Relaxed point defects in ZnMg3O4 (Pm-3m)

Each is one defect in a periodic cell, named by the atoms that it adds and removes. Nearby atoms may have rearranged, and its site needn't be the most stable one. Unless it was free, the lattice is the bulk crystal's, which may come from another functional.

Zn in place of one O atom (Mg36O47Zn13, charge -1, atomic moments summing to 0.6 μB), relaxed in r2SCAN:
96
Lattice="4.2227 8.4454 4.2227 4.2227 4.2227 -8.4454 -4.2227 8.4454 -4.2227" pbc="T T T"
Mg 0.02 10.582 -10.586
O 2.104 14.878 -10.456
O -0.044 12.681 -10.404
Mg 2.118 12.736 -10.318
O 2.106 8.475 -8.474
Zn 4.197 8.507 -8.454
Mg -2.092 10.561 -8.47
Zn 4.206 16.844 -8.457
Mg 2.114 6.364 -8.446
O 4.167 6.504 -8.432
O 0.002 10.555 -8.447
Mg 2.095 10.551 -8.426
O 4.205 10.553 -8.429
Zn -0.024 12.66 -8.392
O 2.107 12.678 -8.357
Zn 4.245 12.671 -8.393
Mg 2.097 14.82 -8.4
O 4.219 14.796 -8.419
O 2.076 16.9 -8.415
O 4.181 18.845 -8.449
O 0.047 8.431 -6.488
Mg 2.11 8.442 -6.363
Mg 2.124 16.901 -6.352
Mg 2.116 4.223 -6.31
O 2.113 6.333 -6.337
Mg 4.224 6.338 -6.332
O 4.208 8.473 -6.304
Mg 6.332 8.493 -6.289
O -2.112 10.535 -6.317
Mg -0.018 10.53 -6.308
O 2.11 10.551 -6.331
Mg 4.217 10.558 -6.325
O 6.328 10.567 -6.326
O -0.016 12.681 -6.342
Mg 2.102 12.656 -6.321
O 4.239 12.662 -6.329
O 2.112 14.778 -6.337
Mg 4.238 14.776 -6.334
O 4.241 16.878 -6.33
O 2.148 12.659 -4.259
Mg 2.127 14.739 -4.273
O 0.006 14.764 -4.255
O 4.244 14.754 -4.253
O 2.12 16.88 -4.315
Zn 4.254 16.895 -4.275
O 2.12 4.191 -4.199
O 0.059 6.164 -4.242
Mg 2.113 6.302 -4.227
O 4.204 6.36 -4.197
Zn -2.11 8.444 -4.224
Zn 0.088 8.42 -4.225
O 2.08 8.447 -4.224
Zn 4.211 8.448 -4.229
Mg 6.341 10.542 -4.216
Mg 2.105 10.571 -4.235
O 4.223 10.558 -4.226
O 0.042 10.715 -4.224
Mg -2.126 10.797 -4.155
Zn 0.016 12.72 -4.22
Zn 4.234 12.67 -4.223
O 6.367 12.666 -4.226
Zn 8.361 12.693 -4.223
Mg 2.107 16.822 -2.352
Mg 2.114 12.62 -2.163
O 2.12 14.681 -2.217
Mg 0.017 2.085 -2.089
O 0.001 4.222 -2.115
Mg 2.094 4.244 -2.116
O 2.106 6.345 -2.115
Mg 4.21 6.338 -2.118
O -2.109 6.355 -2.134
Mg -0.015 6.359 -2.139
Mg 2.096 8.448 -2.095
O 4.209 8.451 -2.122
Mg -0.014 10.546 -2.126
O 2.12 10.546 -2.125
Mg 4.23 10.556 -2.127
O 6.337 10.56 -2.12
O 4.239 12.64 -2.148
O 0 12.668 -2.115
Mg 0.015 14.79 -2.102
Mg 4.224 14.774 -2.117
O 0.042 8.455 -1.944
Zn 4.206 8.443 -0.059
Mg 2.127 14.537 -0.074
O 2.102 4.313 0.011
Mg 2.106 6.356 -0.001
O 2.114 8.444 -0.003
Mg 2.119 10.533 -0.004
O 4.243 10.56 -0.023
O 2.121 12.576 -0.017
Zn 4.252 12.607 -0.001
O 4.183 8.435 1.938
Mg 2.129 8.442 2.09
O 2.119 10.546 2.11
Mg 2.129 12.646 2.109

One Zn vacancy (Mg78O104Zn25, charge -2), relaxed in r2SCAN:
207
Lattice="12.6681 4.2227 0 0 12.6681 -4.2227 4.2227 0 12.6681" pbc="T T T"
Mg 2.051 12.667 -2.169
Mg 12.668 14.837 -2.171
Mg 0 6.334 -2.111
O 4.225 8.443 -2.105
Mg 6.334 8.445 -2.111
Mg 2.102 8.453 -2.12
O 2.113 10.554 -2.11
Mg 4.213 10.564 -2.118
O 6.335 10.555 -2.109
Mg 8.446 10.557 -2.11
O 10.552 10.557 -2.111
O 4.237 12.666 -2.089
Mg 6.331 12.669 -2.108
O 8.441 12.666 -2.105
Mg 10.564 12.677 -2.121
O 12.667 12.651 -2.092
Mg 8.453 14.788 -2.121
O 10.554 14.778 -2.11
Mg 2.054 2.052 0.001
O 4.24 2.131 0.001
Mg 6.334 2.111 0
O 2.134 4.237 0.002
Zn 4.216 4.211 0
O 6.343 4.228 -0.001
Zn 8.452 4.228 -0.002
O 10.443 4.223 -0.002
Mg 2.114 6.331 -0.001
O 4.231 6.334 0
Mg 6.339 6.336 0.001
Mg 10.618 6.275 0
O 8.433 6.357 -0.002
O 12.67 6.448 0.001
O 2.117 8.441 0.002
Zn 4.221 8.446 -0.002
O 6.334 8.449 0.001
Zn 8.461 8.438 0.001
Zn 12.67 8.438 0.005
O 10.539 8.46 0.001
O 12.669 10.548 0.005
Mg 2.101 10.564 -0.009
O 4.223 10.551 0.004
Mg 6.332 10.557 0
O 8.44 10.559 0.002
Mg 10.556 10.555 -0.001
O 2.13 12.667 0.017
Zn 4.21 12.668 -0.006
O 6.334 12.668 0.008
Zn 8.446 12.671 -0.002
O 10.551 12.664 0.001
Zn 12.668 12.674 -0.012
O 8.443 14.774 0.002
Mg 10.564 14.786 -0.01
O 12.666 14.757 0.014
Mg 10.616 4.223 2.05
O 2.113 2.112 2.114
Mg 4.214 2.101 2.104
O 6.334 2.111 2.116
Mg 2.104 4.213 2.104
O 4.227 4.224 2.117
Mg 6.336 4.221 2.112
O 8.43 4.223 2.129
O 2.113 6.335 2.113
Mg 4.223 6.332 2.112
O 6.333 6.335 2.114
Mg 8.455 6.326 2.102
O 10.555 6.336 2.113
Mg 12.668 6.272 2.052
Mg 2.112 8.446 2.111
O 4.225 8.441 2.109
Mg 6.337 8.445 2.113
O 8.446 8.447 2.116
Mg 10.566 8.435 2.103
O 12.67 8.458 2.135
O 2.111 10.552 2.111
Mg 4.221 10.557 2.113
O 6.335 10.554 2.11
Mg 8.445 10.555 2.115
O 10.554 10.558 2.113
Mg 12.668 10.551 2.113
O 4.228 12.669 2.121
Mg 6.336 12.668 2.117
O 8.449 12.667 2.111
Mg 10.557 12.668 2.109
O 12.668 12.66 2.112
O 10.555 14.777 2.113
Mg 12.669 14.777 2.108
O 12.667 4.221 2.225
Mg 2.103 2.102 4.215
O 4.225 2.117 4.227
Mg 6.333 2.112 4.222
O 2.117 4.225 4.225
Zn 4.22 4.221 4.222
O 6.332 4.225 4.228
Zn 8.453 4.223 4.207
O 10.533 4.221 4.235
Zn 12.663 4.22 4.215
Mg 2.111 6.334 4.223
O 4.224 6.334 4.219
Mg 6.336 6.338 4.223
O 8.444 6.339 4.222
Mg 10.565 6.324 4.213
O 12.667 6.352 4.238
O 6.339 8.446 4.221
Zn 8.445 8.446 4.223
O 10.552 8.445 4.224
Zn 12.667 8.43 4.215
Zn 4.223 8.461 4.23
O 4.223 10.539 4.208
Mg 6.326 10.567 4.233
O 8.447 10.552 4.223
Mg 10.555 10.553 4.222
O 12.667 10.557 4.227
Zn 4.227 12.67 4.23
O 6.357 12.67 4.21
Zn 8.438 12.667 4.238
O 10.559 12.666 4.218
Zn 12.671 12.67 4.224
O 14.774 12.666 4.22
Mg 10.557 14.779 4.223
O 12.666 14.774 4.218
Mg 14.788 14.789 4.231
O 4.223 12.67 6.22
Mg 2.111 0 6.334
Mg 4.222 2.114 6.337
O 6.336 2.114 6.333
Mg 8.445 2.111 6.334
O 4.223 4.231 6.334
Mg 6.334 4.223 6.336
O 8.441 4.224 6.334
Mg 10.555 4.223 6.329
O 12.663 4.222 6.325
Mg 4.223 6.34 6.332
O 6.337 6.333 6.333
Mg 8.446 6.336 6.331
O 10.555 6.337 6.335
Mg 12.669 6.334 6.332
O 14.78 6.339 6.335
O 4.221 8.433 6.311
O 8.445 8.444 6.329
Mg 10.553 8.446 6.332
Mg 14.779 8.445 6.335
Mg 6.324 8.455 6.342
O 12.666 8.45 6.336
O 6.335 10.555 6.333
Mg 8.435 10.565 6.344
O 10.558 10.556 6.331
Mg 12.668 10.559 6.334
O 14.777 10.555 6.332
O 8.46 12.667 6.316
Mg 10.555 12.67 6.334
O 12.664 12.667 6.328
Mg 14.786 12.678 6.341
O 10.557 14.78 6.33
Mg 12.677 14.79 6.341
O 14.778 14.778 6.332
Mg 4.223 10.618 6.393
Mg 6.275 12.668 6.396
O 4.225 2.134 8.431
O 8.448 2.117 8.443
O 6.34 4.227 8.445
Zn 8.444 4.22 8.447
O 10.557 4.223 8.437
O 14.76 4.224 8.429
O 4.222 6.343 8.44
Mg 6.334 6.336 8.447
O 8.45 6.332 8.443
Mg 10.559 6.334 8.445
O 12.667 6.34 8.441
O 6.352 8.43 8.445
O 10.557 8.441 8.444
Zn 12.67 8.445 8.448
Zn 4.22 8.453 8.441
Zn 8.43 8.453 8.445
O 14.773 8.45 8.443
O 4.221 10.443 8.445
O 8.458 10.534 8.447
Mg 6.272 10.616 8.445
Mg 10.551 10.555 8.445
O 12.66 10.557 8.445
Mg 14.777 10.56 8.446
O 6.448 12.668 8.447
Zn 8.438 12.663 8.448
O 10.547 12.663 8.446
Zn 12.674 12.68 8.445
O 14.757 12.654 8.444
O 12.651 14.76 8.445
Mg 14.837 14.839 8.445
Mg 6.327 2.105 8.456
Zn 4.223 4.217 8.458
Zn 12.68 4.223 8.452
Mg 14.79 6.327 8.454
O 4.224 4.24 10.538
O 12.654 4.225 10.534
Mg 4.223 2.054 10.617
O 6.336 2.113 10.556
Mg 8.437 2.103 10.566
Mg 6.327 4.214 10.567
O 8.45 4.225 10.551
Mg 10.56 4.222 10.554
Mg 14.839 4.223 10.615
O 6.339 6.334 10.557
Mg 8.445 6.334 10.556
O 10.555 6.336 10.555
Mg 12.678 6.327 10.564
O 14.778 6.336 10.555
O 12.666 8.448 10.551
Mg 14.789 8.437 10.565

One Mg vacancy (Mg77O104Zn26, charge -2), relaxed in r2SCAN:
207
Lattice="12.6681 4.2227 0 0 12.6681 -4.2227 4.2227 0 12.6681" pbc="T T T"
Mg 2.113 8.443 -2.11
O 4.226 8.441 -2.114
Mg 6.335 8.445 -2.111
O 2.126 10.537 -2.112
Mg 12.667 10.544 -2.097
Mg 4.213 10.563 -2.112
O 6.336 10.552 -2.112
Mg 8.448 10.551 -2.108
O 10.552 10.557 -2.112
Mg 2.048 12.733 -2.112
O 4.242 12.651 -2.111
Mg 6.335 12.663 -2.112
O 8.44 12.663 -2.111
Mg 10.552 12.665 -2.111
O 12.667 12.658 -2.118
Mg 8.456 14.788 -2.112
O 10.543 14.76 -2.113
Mg 12.668 14.752 -2.113
O 12.669 6.336 -0.153
O 4.244 2.109 -0.014
O 2.114 4.222 0.001
Zn 4.21 4.208 0.015
O 6.333 4.222 -0.004
Zn 8.455 4.238 0.008
O 10.554 4.224 -0.001
Mg 2.099 6.321 0.012
O 4.223 6.333 -0.003
Mg 6.329 6.333 -0.005
O 8.424 6.337 -0.018
O 2.119 8.445 0
Zn 4.218 8.445 -0.002
O 6.329 8.448 -0.002
Zn 8.46 8.436 0.009
O 10.556 8.446 0
Mg 10.571 10.545 0.012
Mg 2.098 10.569 -0.011
O 4.223 10.557 0.002
Mg 6.334 10.557 0
O 8.444 10.557 -0.002
O 12.669 10.575 -0.01
O 2.113 12.668 -0.001
Zn 4.209 12.681 -0.014
O 6.338 12.666 0.002
Zn 8.45 12.668 0.002
O 10.55 12.668 0
Zn 12.668 12.667 0
O 8.445 14.779 0.003
Mg 10.569 14.792 -0.011
O 12.668 14.761 0.01
Mg 2.05 2.111 0.067
Zn 12.667 4.318 0.091
Mg 10.619 6.335 0.064
Zn 12.669 8.354 0.094
O 2.257 2.11 2.113
Mg 4.241 2.109 2.112
O 6.34 2.106 2.113
O 12.667 4.068 2.11
Mg 2.051 4.156 2.112
O 4.243 4.236 2.113
Mg 6.334 4.223 2.111
O 8.424 4.209 2.109
Mg 10.617 4.289 2.111
Mg 4.211 6.326 2.112
O 6.328 6.339 2.11
Mg 8.427 6.336 2.11
O 10.411 6.335 2.11
O 2.125 6.354 2.113
Mg 2.116 8.449 2.111
Mg 6.334 8.45 2.111
Mg 10.62 8.38 2.112
O 4.229 8.452 2.111
O 8.426 8.462 2.109
O 12.67 8.6 2.113
Mg 8.456 10.55 2.112
O 2.116 10.556 2.112
Mg 4.22 10.564 2.107
O 6.332 10.561 2.112
O 10.542 10.576 2.113
Mg 12.667 10.585 2.113
O 4.225 12.666 2.113
Mg 6.333 12.669 2.11
O 8.442 12.672 2.114
Mg 10.553 12.671 2.111
O 12.669 12.678 2.118
O 10.554 14.779 2.112
Mg 12.669 14.792 2.097
Zn 12.672 4.314 4.13
Zn 12.669 8.352 4.133
Mg 2.049 2.111 4.159
O 4.244 2.11 4.239
Mg 6.339 2.113 4.228
O 2.114 4.222 4.223
Zn 4.211 4.21 4.212
O 6.334 4.223 4.227
Zn 8.456 4.233 4.208
O 10.554 4.223 4.222
O 4.223 6.335 4.226
Mg 6.33 6.333 4.225
O 8.424 6.334 4.237
Mg 10.618 6.333 4.156
Zn 4.223 8.449 4.222
O 6.332 8.448 4.225
Zn 8.461 8.431 4.208
O 10.556 8.445 4.223
Mg 10.57 10.544 4.212
Mg 14.768 10.545 4.212
O 4.225 10.554 4.221
Mg 6.338 10.556 4.225
O 8.446 10.555 4.226
O 12.669 10.574 4.236
Zn 4.227 12.667 4.226
O 6.34 12.666 4.221
Zn 8.447 12.664 4.231
O 10.552 12.671 4.226
Zn 12.669 12.663 4.226
O 14.784 12.673 4.225
Mg 10.559 14.78 4.222
O 12.669 14.772 4.226
Mg 14.78 14.783 4.223
O 12.667 6.333 4.377
Mg 4.213 2.112 6.327
O 6.339 2.112 6.34
Mg 8.45 2.116 6.331
O 4.223 4.226 6.337
Mg 6.334 4.223 6.332
O 8.445 4.221 6.335
Mg 10.569 4.232 6.321
Mg 14.768 4.232 6.322
Mg 4.218 6.331 6.331
O 6.331 6.336 6.337
Mg 8.454 6.333 6.325
O 4.223 8.445 6.328
Mg 6.336 8.448 6.333
O 8.445 8.447 6.333
Mg 10.569 8.433 6.322
Mg 14.766 8.434 6.322
Mg 12.668 10.543 6.321
Mg 4.223 10.572 6.347
O 6.337 10.558 6.334
Mg 8.446 10.555 6.334
O 10.554 10.555 6.334
O 14.781 10.557 6.334
O 4.224 12.657 6.317
Mg 6.322 12.68 6.348
O 8.446 12.664 6.336
Mg 10.555 12.665 6.335
O 12.667 12.669 6.339
Mg 14.779 12.668 6.333
O 10.56 14.777 6.331
Mg 12.672 14.783 6.336
O 14.778 14.78 6.334
O 12.667 4.209 6.351
O 10.541 6.332 6.352
Mg 12.666 6.333 6.361
O 14.792 6.333 6.354
O 12.667 8.458 6.351
O 4.229 2.112 8.438
Mg 6.341 2.112 8.446
O 8.451 2.11 8.444
Zn 4.22 4.227 8.447
O 6.338 4.225 8.442
Zn 8.446 4.222 8.446
O 10.553 4.22 8.449
Zn 12.671 4.219 8.442
O 14.781 4.22 8.446
O 4.222 6.342 8.441
Mg 6.331 6.332 8.447
O 8.439 6.334 8.448
Mg 10.55 6.334 8.445
Mg 14.78 6.334 8.445
O 6.337 8.442 8.442
Zn 8.44 8.447 8.441
O 10.551 8.447 8.448
Zn 12.669 8.449 8.443
O 14.779 8.449 8.445
Zn 4.221 8.451 8.437
O 4.221 10.54 8.432
O 8.444 10.556 8.443
Mg 10.554 10.556 8.443
O 12.666 10.561 8.447
Mg 14.779 10.554 8.445
O 6.336 12.668 8.446
O 10.559 12.665 8.443
Zn 12.669 12.67 8.446
O 14.775 12.665 8.443
O 12.667 14.779 8.441
O 12.662 6.334 8.453
Mg 6.32 10.569 8.456
Zn 8.431 12.677 8.459
Mg 14.791 14.793 8.456
Mg 4.225 2.113 10.53
O 6.35 2.113 10.539
O 4.224 4.236 10.539
O 14.768 6.336 10.537
Mg 8.436 2.111 10.567
Mg 6.322 4.213 10.57
O 8.445 4.224 10.557
Mg 10.556 4.222 10.559
O 12.667 4.219 10.554
Mg 14.792 4.235 10.568
O 6.337 6.334 10.557
Mg 8.44 6.329 10.56
O 10.552 6.333 10.551
Mg 12.678 6.334 10.563
O 12.667 8.448 10.554
Mg 14.792 8.437 10.568
Mg 10.56 2.112 12.666
